Relaxed structures: P63mc CdSe(0001)A on R-3m Bi2Te2Se(0001)

4 cells of CdSe(0001)A on 4 of Bi2Te2Se(0001), with [1-210] along [1-210]; the film is strained by −0.5% and −0.5% in the plane and +0.5% along its normal. The learned potential PET-MAD placed the film on the substrate, for up to three pairs of terminations. DFT then relaxed up to 6 Å on each side of the interface, with the rest of the substrate held and the rest of the film rigid, and the same atoms of each slab alone.

The interface (24 Bi, 28 Cd, 40 Se and 24 Te atoms), relaxed in r2SCAN+rVV10:
116
Lattice="8.6126 0 0 -4.3063 7.4588 0 0 0 67.2" pbc="T T F"
Te 0.008 0.005 6.887
Te 4.315 0.005 6.887
Te -2.145 3.734 6.887
Te 2.162 3.734 6.887
Bi 2.159 1.248 8.642
Bi 6.466 1.248 8.642
Bi 0.006 4.977 8.642
Bi 4.313 4.977 8.642
Se 0.005 2.49 10.492
Se 4.311 2.49 10.492
Se -2.148 6.219 10.492
Se 2.158 6.219 10.492
Bi 0 0 12.329
Bi 4.306 0 12.329
Bi -2.153 3.729 12.329
Bi 2.153 3.729 12.329
Te 2.153 1.243 14.088
Te 6.46 1.243 14.088
Te 0 4.973 14.088
Te 4.306 4.973 14.088
Te 0 2.486 17.192
Te 4.306 2.486 17.192
Te -2.153 6.216 17.192
Te 2.153 6.216 17.192
Bi 0 0 18.951
Bi 4.306 0 18.951
Bi -2.153 3.729 18.951
Bi 2.153 3.729 18.951
Se 2.153 1.243 20.797
Se 6.46 1.243 20.797
Se 0 4.973 20.797
Se 4.306 4.973 20.797
Bi 0 2.486 22.644
Bi 4.306 2.486 22.644
Bi -2.153 6.216 22.644
Bi 2.153 6.216 22.644
Te 0 0 24.403
Te 4.306 0 24.403
Te -2.153 3.729 24.403
Te 2.153 3.729 24.403
Te 2.153 1.243 27.507
Te 6.46 1.243 27.507
Te 0 4.973 27.507
Te 4.306 4.973 27.507
Bi 0 2.486 29.266
Bi 4.306 2.486 29.266
Bi -2.153 6.216 29.266
Bi 2.153 6.216 29.266
Se 4.302 0.002 31.111
Se 8.609 0 31.096
Se 2.152 3.729 31.113
Se 6.454 3.731 31.11
Bi -0.003 4.969 32.938
Bi 2.188 1.261 32.96
Bi 6.422 1.26 32.96
Bi 4.305 4.926 32.961
Te -0.006 2.486 34.681
Te -2.161 6.217 34.681
Te 2.147 6.216 34.681
Te 4.3 2.486 34.776
Cd 0.011 2.689 37.88
Cd -1.994 6.141 37.883
Cd 2.001 6.135 37.884
Se 4.31 0.287 37.998
Se 2.411 3.6 37.994
Se 6.229 3.609 37.998
Se 0.004 0.017 38.051
Cd 4.325 0.052 40.636
Cd 2.216 3.711 40.633
Cd 6.439 3.712 40.635
Cd 0.018 0.008 40.726
Se 0.019 2.519 41.553
Se 4.325 2.493 41.612
Se -2.116 6.211 41.554
Se 2.149 6.211 41.553
Cd 0.014 2.495 44.213
Cd 4.321 2.495 44.213
Cd -2.139 6.225 44.213
Cd 2.167 6.225 44.213
Se 0.014 0.009 45.106
Se 4.321 0.009 45.106
Se -2.139 3.738 45.106
Se 2.168 3.738 45.106
Cd 0.015 0.009 47.754
Cd 4.321 0.009 47.754
Cd -2.139 3.738 47.754
Cd 2.168 3.738 47.754
Se 0.014 2.495 48.647
Se 4.321 2.495 48.647
Se -2.139 6.225 48.647
Se 2.168 6.225 48.647
Cd 0.014 2.495 51.295
Cd 4.321 2.495 51.295
Cd -2.139 6.225 51.295
Cd 2.167 6.225 51.295
Se 0.014 0.009 52.188
Se 4.321 0.009 52.188
Se -2.139 3.738 52.188
Se 2.168 3.738 52.188
Cd 0.015 0.009 54.836
Cd 4.321 0.009 54.836
Cd -2.139 3.738 54.836
Cd 2.168 3.738 54.836
Se 0.022 2.5 55.667
Se 4.313 2.501 55.658
Se 2.168 6.214 55.667
Se -2.14 6.224 55.861
Cd 0.194 2.592 58.291
Cd 4.149 2.614 58.279
Cd 2.178 6.018 58.288
Cd -2.149 6.23 58.573
Se 4.406 0.061 59.247
Se 8.538 0.062 59.295
Se 6.479 3.642 59.28
Se 2.172 3.738 59.5
Cd 6.456 1.255 60.313

The strained slab of P63mc CdSe(0001)A alone (28 Cd and 28 Se atoms), relaxed in r2SCAN+rVV10:
56
Lattice="8.6126 0 0 -4.3063 7.4588 0 0 0 35.84" pbc="T T F"
Se 0.01 0.018 6.793
Se 4.319 0.278 6.758
Cd 0.018 2.694 6.76
Se 2.414 3.601 6.754
Se 6.243 3.617 6.756
Cd -1.982 6.142 6.765
Cd 2.005 6.13 6.761
Cd 4.331 0.059 9.396
Cd 2.226 3.707 9.391
Cd 6.436 3.711 9.394
Cd 0.023 0.009 9.476
Se 0.022 2.52 10.322
Se -2.112 6.213 10.322
Se 2.156 6.21 10.322
Se 4.33 2.493 10.385
Cd 0.022 2.491 12.981
Cd 4.329 2.491 12.981
Cd -2.131 6.22 12.981
Cd 2.175 6.22 12.981
Se 0.022 0.005 13.874
Se 4.329 0.005 13.874
Se -2.131 3.734 13.874
Se 2.175 3.734 13.874
Cd 0.022 0.005 16.522
Cd 4.329 0.005 16.522
Cd -2.131 3.734 16.522
Cd 2.176 3.734 16.522
Se 0.022 2.491 17.416
Se 4.329 2.491 17.416
Se -2.131 6.22 17.416
Se 2.176 6.22 17.416
Cd 0.022 2.491 20.064
Cd 4.329 2.491 20.064
Cd -2.131 6.22 20.064
Cd 2.175 6.22 20.064
Se 0.022 0.005 20.957
Se 4.329 0.005 20.957
Se -2.131 3.734 20.957
Se 2.175 3.734 20.957
Cd 0.022 0.005 23.605
Cd 4.329 0.005 23.605
Cd -2.131 3.734 23.605
Cd 2.176 3.734 23.605
Se 0.03 2.495 24.435
Se 4.321 2.497 24.426
Se 2.176 6.21 24.435
Se -2.132 6.22 24.629
Cd 4.157 2.609 27.047
Cd 0.202 2.587 27.059
Cd 2.186 6.014 27.056
Cd -2.141 6.225 27.341
Se 4.413 0.056 28.015
Se 6.487 3.638 28.048
Se 8.546 0.058 28.063
Se 2.179 3.733 28.268
Cd 6.464 1.25 29.081

The interface (24 Bi, 28 Cd, 40 Se and 24 Te atoms), relaxed in r2SCAN+rVV10:
116
Lattice="8.6126 0 0 -4.3063 7.4588 0 0 0 67.2" pbc="T T F"
Te 0.008 0.005 6.894
Te 4.315 0.005 6.894
Te -2.145 3.734 6.894
Te 2.162 3.734 6.894
Bi 2.159 1.248 8.649
Bi 6.466 1.248 8.649
Bi 0.006 4.977 8.649
Bi 4.313 4.977 8.649
Se 0.005 2.49 10.5
Se 4.311 2.49 10.5
Se -2.148 6.219 10.5
Se 2.158 6.219 10.5
Bi 0 0 12.336
Bi 4.306 0 12.336
Bi -2.153 3.729 12.336
Bi 2.153 3.729 12.336
Te 2.153 1.243 14.095
Te 6.46 1.243 14.095
Te 0 4.973 14.095
Te 4.306 4.973 14.095
Te 0 2.486 17.199
Te 4.306 2.486 17.199
Te -2.153 6.216 17.199
Te 2.153 6.216 17.199
Bi 0 0 18.958
Bi 4.306 0 18.958
Bi -2.153 3.729 18.958
Bi 2.153 3.729 18.958
Se 2.153 1.243 20.805
Se 6.46 1.243 20.805
Se 0 4.973 20.805
Se 4.306 4.973 20.805
Bi 0 2.486 22.651
Bi 4.306 2.486 22.651
Bi -2.153 6.216 22.651
Bi 2.153 6.216 22.651
Te 0 0 24.41
Te 4.306 0 24.41
Te -2.153 3.729 24.41
Te 2.153 3.729 24.41
Te 2.153 1.243 27.514
Te 6.46 1.243 27.514
Te 0 4.973 27.514
Te 4.306 4.973 27.514
Bi 0 2.486 29.273
Bi 4.306 2.486 29.273
Bi -2.153 6.216 29.273
Bi 2.153 6.216 29.273
Se 4.294 0.102 31.076
Se 2.224 3.69 31.076
Se 6.369 3.692 31.077
Se 8.597 0.011 31.254
Bi -0.01 4.978 32.834
Bi 2.155 1.253 32.996
Bi 6.44 1.254 33.001
Bi 4.298 4.963 32.999
Te -0.012 2.621 34.648
Te -2.063 6.164 34.653
Te 2.033 6.161 34.651
Te 4.289 2.497 34.9
Se 8.588 0.039 36.577
Cd 4.285 2.53 38.009
Cd -0.024 2.33 38.068
Cd -2.347 6.358 38.065
Cd 2.302 6.358 38.065
Se -0.026 5.019 38.615
Se 6.328 1.349 39.069
Se 2.235 1.35 39.063
Se 4.282 4.894 39.065
Cd -0.046 5.043 41.38
Cd 2.117 1.32 41.677
Cd 6.404 1.32 41.68
Cd 4.261 5.033 41.678
Se -0.043 2.556 42.49
Se 4.263 2.556 42.49
Se -2.196 6.285 42.49
Se 2.11 6.285 42.49
Cd -0.043 2.556 45.139
Cd 4.263 2.556 45.139
Cd -2.196 6.285 45.139
Cd 2.11 6.285 45.139
Se 2.11 1.313 46.032
Se 6.416 1.313 46.032
Se -0.043 5.042 46.032
Se 4.263 5.042 46.032
Cd 2.11 1.312 48.68
Cd 6.416 1.312 48.68
Cd -0.043 5.042 48.68
Cd 4.263 5.042 48.68
Se -0.043 2.556 49.573
Se 4.263 2.556 49.573
Se -2.196 6.285 49.573
Se 2.11 6.285 49.573
Cd -0.043 2.556 52.221
Cd 4.263 2.556 52.221
Cd -2.196 6.285 52.221
Cd 2.11 6.285 52.221
Se 2.11 1.313 53.114
Se 6.416 1.313 53.114
Se -0.043 5.042 53.114
Se 4.263 5.042 53.114
Cd 2.111 1.318 55.761
Cd 6.416 1.32 55.761
Cd -0.045 5.047 55.766
Cd 4.262 5.047 55.76
Se 4.263 2.562 56.598
Se -0.043 2.562 56.674
Se -2.197 6.289 56.672
Se 2.107 6.29 56.67
Cd -0.044 2.067 59.269
Cd 4.266 2.562 59.253
Cd -2.624 6.536 59.267
Cd 2.541 6.537 59.262
Se 6.358 1.348 60.357
Se 2.171 1.352 60.355
Se 4.262 4.98 60.359

The strained slab of P63mc CdSe(0001)A alone (28 Cd and 28 Se atoms), relaxed in r2SCAN+rVV10:
56
Lattice="8.6126 0 0 -4.3063 7.4588 0 0 0 38.4" pbc="T T F"
Se -0.05 0.087 7.141
Cd -0.046 2.322 8.727
Cd -2.418 6.433 8.724
Cd 2.315 6.431 8.724
Se -0.051 5.061 9.354
Cd 4.261 2.592 9.825
Se 2.087 1.323 9.977
Se 6.433 1.321 9.979
Se 4.255 5.106 9.988
Cd -0.054 5.056 12.186
Cd 2.078 1.314 12.595
Cd 6.43 1.314 12.598
Cd 4.254 5.079 12.607
Se -0.054 2.57 13.39
Se 4.253 2.57 13.39
Se -2.207 6.3 13.39
Se 2.099 6.3 13.39
Cd -0.054 2.57 16.038
Cd 4.253 2.57 16.038
Cd -2.207 6.3 16.038
Cd 2.099 6.3 16.038
Se 2.099 1.327 16.931
Se 6.406 1.327 16.931
Se -0.054 5.057 16.931
Se 4.253 5.057 16.931
Cd 2.1 1.327 19.579
Cd 6.406 1.327 19.579
Cd -0.054 5.056 19.579
Cd 4.253 5.056 19.579
Se -0.054 2.57 20.472
Se 4.253 2.57 20.472
Se -2.207 6.3 20.472
Se 2.099 6.3 20.472
Cd -0.054 2.57 23.12
Cd 4.253 2.57 23.12
Cd -2.207 6.3 23.12
Cd 2.099 6.3 23.12
Se 2.099 1.327 24.013
Se 6.406 1.327 24.013
Se -0.054 5.057 24.013
Se 4.253 5.057 24.013
Cd 2.101 1.333 26.66
Cd 6.405 1.335 26.66
Cd -0.055 5.061 26.665
Cd 4.251 5.062 26.659
Se 4.252 2.576 27.498
Se -0.054 2.577 27.573
Se -2.208 6.304 27.571
Se 2.096 6.305 27.569
Cd -0.054 2.081 30.168
Cd 4.256 2.576 30.153
Cd -2.635 6.551 30.166
Cd 2.531 6.551 30.162
Se 2.16 1.366 31.254
Se 6.348 1.363 31.256
Se 4.252 4.994 31.259
